Relaxed surfaces of Mg2VB5 (R-3m)

Miller indices refer to the conventional cell with roughly a = 3.0 Å, c = 58.0 Å. A slab's termination, or an adsorbate's site, needn't be the most stable one. Unless it was free, the lattice is the bulk crystal's, which may come from another functional.

A (0001) slab (20 B, 8 Mg and 4 V atoms), relaxed in r2SCAN:
32
Lattice="3.0152 0 0 0 5.2253 0 0 0 31.4655" pbc="T T F"
Mg 0 0.068 7.245
Mg 1.508 2.681 7.245
B 1.508 0.94 9.068
B 0 1.81 9.068
B 0 3.552 9.068
B 1.508 4.423 9.068
V 0 0.069 10.605
V 1.508 2.682 10.605
B 1.508 0.94 12.152
B 0 1.811 12.152
B 0 3.553 12.152
B 1.508 4.424 12.152
Mg 0 0.07 13.996
Mg 1.508 2.683 13.996
B 1.508 0.944 15.733
B 0 1.811 15.733
B 0 3.557 15.733
B 1.508 4.424 15.733
Mg 0 0.072 17.469
Mg 1.508 2.685 17.469
B 1.508 0.944 19.314
B 0 1.816 19.314
B 0 3.557 19.314
B 1.508 4.428 19.314
V 0 0.074 20.86
V 1.508 2.687 20.86
B 1.508 0.945 22.398
B 0 1.816 22.398
B 0 3.558 22.398
B 1.508 4.428 22.398
Mg 0 0.075 24.22
Mg 1.508 2.687 24.22
